Relaxed crystal structures

Mn2CoIn (Imm2), relaxed in r2SCAN:
{"group": "Imm2", "cell": {"a": 3.291, "b": 4.349, "c": 8.46}, "sites": [["Mn", "2a", 0, 0, 0], ["Mn", "2b", 0, 0.5, 0.2471], ["Co", "2a", 0, 0, 0.5162], ["In", "2b", 0, 0.5, 0.7646]]}

LiMnCo4Si2 (I41/amd), relaxed in r2SCAN:
{"group": "I4_1/amd", "origin": 1, "cell": {"a": 5.495, "c": 11.048}, "sites": [["Mn", "4a", 0, 0, 0], ["Li", "4b", 0, 0, 0.5], ["Si", "8e", 0, 0, 0.2481], ["Co", "16f", 0.2523, 0.25, 0.125]]}

LiMgCo4 (F-43m), relaxed in r2SCAN:
{"group": "F-43m", "cell": {"a": 6.763}, "sites": [["Li", "4a", 0, 0, 0], ["Mg", "4c", 0.25, 0.25, 0.25], ["Co", "16e", 0.6251, 0.6251, 0.6251]]}

LiMnCo2 (Fm-3m), relaxed in r2SCAN:
{"group": "Fm-3m", "cell": {"a": 5.644}, "sites": [["Co", "8c", 0.25, 0.25, 0.25], ["Mn", "4a", 0, 0, 0], ["Li", "4b", 0.5, 0.5, 0.5]]}

HfTiCo4Si2 (P4/mmm), relaxed in r2SCAN:
{"group": "P4/mmm", "cell": {"a": 4.109, "c": 5.838}, "sites": [["Hf", "1a", 0, 0, 0], ["Ti", "1d", 0.5, 0.5, 0.5], ["Si", "1c", 0.5, 0.5, 0], ["Si", "1b", 0, 0, 0.5], ["Co", "4i", 0, 0.5, 0.2613]]}
